Relaxed point defects in LaZnAsO (R-3m)

Each is one defect in a periodic cell, named by the atoms that it adds and removes. Nearby atoms may have rearranged, and its site needn't be the most stable one. Unless it was free, the lattice is the bulk crystal's, which may come from another functional.

Zn in place of one As atom (As13La14O14Zn15, charge -1), loosely relaxed in r2SCAN+rVV10:
56
Lattice="-10.2183 -3.5397 0 -8.1746 7.0794 0 -2.0437 -1.1799 -10.6523" pbc="T T T"
O -10.166 -3.499 -9.82
O -16.318 0.004 -9.759
O -12.25 0.043 -9.76
O -8.173 0.021 -9.762
O -4.151 0.045 -9.814
O -14.321 3.53 -9.764
O -10.218 3.536 -9.77
La -12.252 -2.402 -9.172
La -8.165 -2.353 -9.159
La -18.387 1.228 -9.171
La -6.135 1.201 -9.163
La -12.253 4.761 -9.157
La -14.296 1.179 -9.143
La -10.211 1.188 -9.148
Zn -10.204 5.937 -7.151
As -14.262 -1.283 -6.975
As -10.24 -1.234 -6.988
As -6.221 -1.156 -6.998
As -16.273 2.326 -7.009
As -12.22 2.387 -6.968
As -8.25 2.461 -6.959
Zn -10.244 -3.713 -6.329
Zn -4.075 -0.211 -6.28
Zn -6.097 3.501 -6.264
Zn -14.289 3.553 -6.269
Zn -12.259 -0.015 -6.247
Zn -8.262 0.043 -6.242
Zn -10.275 3.653 -6.089
Zn -10.184 5.882 -4.631
Zn -14.308 -1.212 -4.401
Zn -10.22 -1.229 -4.415
Zn -6.125 -1.144 -4.411
Zn -16.365 2.383 -4.428
Zn -12.253 2.364 -4.375
Zn -8.188 2.379 -4.376
As -8.182 0.016 -3.652
As -14.302 3.565 -3.658
As -6.122 3.557 -3.658
As -10.217 -3.547 -3.606
As -12.254 0.008 -3.646
As -4.057 -0.013 -3.641
As -10.214 3.565 -3.559
La -8.166 -2.346 -1.525
La -14.295 1.192 -1.501
La -10.215 1.191 -1.487
La -6.124 1.199 -1.512
La -2.043 1.181 -1.526
La -12.256 4.738 -1.498
La -8.171 4.746 -1.497
O -10.213 -1.173 -0.891
O -6.11 -1.148 -0.895
O -8.159 2.35 -0.879
O -16.32 2.369 -0.889
O -12.258 2.351 -0.875
O -4.108 2.387 -0.896
O -10.21 5.914 -0.873

Zn in place of one As atom (As13La14O14Zn15, charge -3), loosely relaxed in r2SCAN+rVV10:
56
Lattice="-10.2183 -3.5397 0 -8.1746 7.0794 0 -2.0437 -1.1799 -10.6523" pbc="T T T"
O -10.164 -3.487 -9.792
O -8.17 0.009 -9.757
O -12.265 0.056 -9.751
O -4.158 0.053 -9.8
O -14.341 3.534 -9.756
O -10.208 3.468 -9.809
O -16.318 0.005 -9.745
La -12.266 -2.419 -9.084
La -8.163 -2.356 -9.132
La -18.442 1.214 -9.085
La -14.302 1.19 -9.097
La -10.226 1.168 -9.13
La -6.138 1.205 -9.125
La -12.189 4.75 -9.069
Zn -10.215 5.895 -7.188
As -14.348 -1.18 -6.974
As -10.216 -1.165 -6.973
As -6.141 -1.192 -6.973
As -12.241 2.315 -6.969
As -8.145 2.332 -6.968
As -16.34 2.404 -6.966
Zn -3.949 -0.075 -6.358
Zn -10.19 3.69 -6.372
Zn -10.366 -3.602 -6.34
Zn -12.289 -0.026 -6.264
Zn -16.346 0.05 -6.258
Zn -14.266 3.53 -6.263
Zn -8.167 -0.01 -6.25
Zn -10.222 5.917 -4.702
Zn -10.217 -1.214 -4.396
Zn -6.087 -1.139 -4.397
Zn -4.106 2.326 -4.395
Zn -16.394 2.416 -4.397
Zn -12.205 2.388 -4.405
Zn -8.23 2.394 -4.4
As -10.243 -3.529 -3.57
As -12.267 0.016 -3.637
As -8.174 0.019 -3.635
As -4.061 0.011 -3.579
As -14.294 3.557 -3.641
As -10.218 3.596 -3.585
As -6.136 3.568 -3.643
La -8.174 -2.346 -1.485
La -14.316 1.208 -1.47
La -10.223 1.203 -1.475
La -6.117 1.188 -1.508
La -2.049 1.185 -1.496
La -12.233 4.744 -1.482
La -8.194 4.735 -1.503
O -10.212 -1.169 -0.854
O -6.109 -1.154 -0.879
O -8.157 2.322 -0.877
O -16.339 2.371 -0.858
O -12.273 2.355 -0.863
O -4.116 2.406 -0.875
O -10.201 5.916 -0.832

Zn in place of one As atom (As13La14O14Zn15, charge +2, atomic moments summing to 0.5 μB), loosely relaxed in r2SCAN+rVV10:
56
Lattice="-10.2183 -3.5397 0 -8.1746 7.0794 0 -2.0437 -1.1799 -10.6523" pbc="T T T"
O -10.213 -3.525 -9.787
O -16.338 0.009 -9.775
O -12.246 -0.001 -9.775
O -8.172 0.029 -9.76
O -14.287 3.562 -9.771
O -10.212 3.614 -9.752
O -4.042 -0.01 -9.749
La -12.23 -2.326 -9.205
La -8.164 -2.339 -9.175
La -18.341 1.196 -9.211
La -14.281 1.181 -9.181
La -10.203 1.222 -9.167
La -6.111 1.187 -9.166
La -12.28 4.72 -9.192
As -14.232 -1.236 -6.989
As -10.209 -1.13 -7.042
As -6.118 -1.149 -7.001
As -16.269 2.308 -7.041
As -12.247 2.392 -7.006
As -8.18 2.438 -7.009
Zn -10.07 5.97 -6.745
Zn -9.941 -3.414 -6.294
Zn -12.246 0.008 -6.214
Zn -8.174 0.05 -6.225
Zn -6.082 3.502 -6.219
Zn -14.289 3.571 -6.227
Zn -4.137 -0.011 -6.116
Zn -10.237 3.422 -6.147
Zn -14.315 -1.165 -4.396
Zn -10.257 -1.152 -4.424
Zn -6.198 -1.19 -4.396
Zn -16.363 2.322 -4.419
Zn -12.325 2.345 -4.396
Zn -8.168 2.359 -4.404
Zn -10.393 5.862 -4.255
As -10.311 -3.566 -3.831
As -8.212 0.012 -3.656
As -14.348 3.545 -3.652
As -10.251 3.524 -3.654
As -12.281 0.012 -3.644
As -4.171 0.028 -3.599
As -6.143 3.536 -3.64
La -8.174 -2.348 -1.518
La -14.305 1.182 -1.513
La -10.226 1.185 -1.503
La -6.156 1.207 -1.47
La -2.046 1.199 -1.498
La -12.299 4.719 -1.497
La -8.172 4.747 -1.502
O -10.215 -1.182 -0.916
O -6.155 -1.178 -0.887
O -16.353 2.374 -0.921
O -12.256 2.362 -0.889
O -8.189 2.408 -0.885
O -4.07 2.351 -0.879
O -10.229 5.906 -0.902

Zn in place of one As atom (As13La14O14Zn15, charge -2, atomic moments summing to 0.6 μB), loosely relaxed in r2SCAN+rVV10:
56
Lattice="-10.2183 -3.5397 0 -8.1746 7.0794 0 -2.0437 -1.1799 -10.6523" pbc="T T T"
O -10.161 -3.49 -9.806
O -16.323 0.01 -9.75
O -8.171 0.019 -9.762
O -12.259 0.05 -9.753
O -4.154 0.05 -9.803
O -14.33 3.535 -9.764
O -10.219 3.501 -9.791
La -12.258 -2.415 -9.123
La -8.161 -2.348 -9.148
La -18.426 1.227 -9.125
La -14.3 1.188 -9.123
La -10.219 1.179 -9.142
La -6.136 1.205 -9.146
La -12.226 4.758 -9.122
Zn -10.215 5.918 -7.159
As -14.306 -1.217 -6.968
As -10.226 -1.194 -6.972
As -6.177 -1.166 -6.978
As -16.309 2.37 -6.984
As -12.225 2.36 -6.963
As -8.199 2.394 -6.96
Zn -10.307 -3.653 -6.325
Zn -4.012 -0.131 -6.294
Zn -14.279 3.547 -6.262
Zn -6.12 3.549 -6.255
Zn -12.268 -0.011 -6.247
Zn -8.215 0.021 -6.239
Zn -10.228 3.681 -6.213
Zn -10.201 5.915 -4.651
Zn -10.217 -1.219 -4.397
Zn -6.113 -1.141 -4.397
Zn -4.096 2.332 -4.39
Zn -16.38 2.404 -4.41
Zn -12.237 2.374 -4.381
Zn -8.199 2.384 -4.377
As -10.225 -3.532 -3.578
As -12.259 0.013 -3.634
As -8.18 0.019 -3.633
As -4.065 0.002 -3.596
As -14.301 3.563 -3.643
As -10.216 3.577 -3.581
As -6.125 3.568 -3.642
La -8.172 -2.344 -1.503
La -14.301 1.202 -1.483
La -10.221 1.197 -1.477
La -6.122 1.193 -1.508
La -2.043 1.187 -1.505
La -12.244 4.746 -1.493
La -8.18 4.744 -1.5
O -10.211 -1.167 -0.869
O -6.11 -1.152 -0.889
O -8.16 2.338 -0.883
O -16.327 2.371 -0.871
O -12.264 2.36 -0.872
O -4.113 2.4 -0.887
O -10.206 5.916 -0.86

Zn in place of one La atom (As14La13O14Zn15, charge -1), loosely relaxed in r2SCAN+rVV10:
56
Lattice="-10.2183 -3.5397 0 -8.1746 7.0794 0 -2.0437 -1.1799 -10.6523" pbc="T T T"
O -10.214 -3.529 -9.8
O -16.355 0.001 -9.806
O -12.264 -0.009 -9.796
O -8.189 0.009 -9.798
O -4.09 0.369 -9.839
O -14.637 3.341 -9.844
O -9.904 3.367 -9.831
La -12.272 -2.354 -9.188
La -8.178 -2.378 -9.189
La -18.391 1.172 -9.187
La -14.317 1.175 -9.193
La -10.209 1.186 -9.187
La -6.128 1.184 -9.193
Zn -12.241 4.715 -7.716
As -6.111 -1.202 -7.055
As -12.271 2.372 -7.051
As -14.31 -1.154 -7.008
As -10.211 -1.186 -7.025
As -16.376 2.337 -7.001
As -8.141 2.343 -7.008
As -10.216 5.891 -7.029
Zn -10.159 -3.496 -6.213
Zn -12.251 -0.074 -6.221
Zn -8.221 0.031 -6.227
Zn -4.065 0.079 -6.207
Zn -14.374 3.497 -6.211
Zn -10.142 3.501 -6.205
Zn -6.124 3.548 -6.211
Zn -14.346 -1.156 -4.394
Zn -10.228 -1.185 -4.402
Zn -6.1 -1.187 -4.436
Zn -16.362 2.367 -4.392
Zn -12.258 2.374 -4.429
Zn -8.174 2.365 -4.406
Zn -10.245 5.899 -4.383
As -10.236 -3.533 -3.666
As -12.272 0.009 -3.684
As -8.161 -0.006 -3.7
As -4.097 0.024 -3.656
As -10.22 3.543 -3.658
As -14.291 3.553 -3.658
As -6.158 3.568 -3.628
La -8.152 -2.346 -1.535
La -14.312 1.185 -1.535
La -10.223 1.16 -1.534
La -6.153 1.203 -1.53
La -2.048 1.139 -1.444
La -12.223 4.747 -1.444
La -8.223 4.752 -1.433
O -10.227 5.909 -1.042
O -10.157 -1.189 -0.942
O -6.15 -1.12 -0.937
O -12.238 2.296 -0.94
O -8.22 2.316 -0.932
O -16.316 2.414 -0.931
O -4.147 2.369 -0.935

Zn in place of one La atom (As14La13O14Zn15, charge -2, atomic moments summing to 0.6 μB), loosely relaxed in r2SCAN+rVV10:
56
Lattice="-10.2183 -3.5397 0 -8.1746 7.0794 0 -2.0437 -1.1799 -10.6523" pbc="T T T"
O -10.207 -3.516 -9.768
O -16.35 0.002 -9.766
O -12.262 -0.021 -9.767
O -8.206 0.013 -9.769
O -4.096 0.408 -9.83
O -14.678 3.316 -9.832
O -9.851 3.344 -9.829
La -12.272 -2.363 -9.162
La -8.171 -2.366 -9.165
La -18.384 1.184 -9.165
La -14.307 1.17 -9.17
La -10.223 1.19 -9.164
La -6.14 1.182 -9.177
Zn -12.25 4.711 -8.383
As -6.089 -1.204 -7.053
As -14.305 -1.167 -6.977
As -10.217 -1.186 -6.994
As -8.154 2.345 -6.982
As -16.361 2.354 -6.969
As -12.263 2.387 -7.035
As -10.243 5.872 -7.03
Zn -8.158 -0.012 -6.251
Zn -10.226 -3.537 -6.225
Zn -12.25 0.011 -6.234
Zn -4.073 0.025 -6.232
Zn -14.314 3.537 -6.241
Zn -10.192 3.525 -6.233
Zn -6.126 3.549 -6.217
Zn -14.332 -1.172 -4.392
Zn -10.227 -1.185 -4.406
Zn -6.119 -1.183 -4.44
Zn -16.36 2.376 -4.39
Zn -12.26 2.357 -4.432
Zn -8.187 2.364 -4.405
Zn -10.231 5.898 -4.399
As -8.168 0.001 -3.675
As -10.227 -3.528 -3.634
As -12.271 -0.004 -3.649
As -4.096 0.011 -3.646
As -10.224 3.544 -3.645
As -14.29 3.554 -3.647
As -6.154 3.566 -3.624
La -8.144 -2.343 -1.507
La -14.309 1.188 -1.498
La -10.227 1.158 -1.507
La -6.156 1.205 -1.505
La -2.052 1.149 -1.424
La -12.23 4.743 -1.423
La -8.213 4.747 -1.42
O -10.224 5.905 -1.059
O -10.152 -1.193 -0.914
O -6.146 -1.11 -0.919
O -12.236 2.294 -0.92
O -8.229 2.311 -0.916
O -16.306 2.426 -0.913
O -4.159 2.373 -0.917
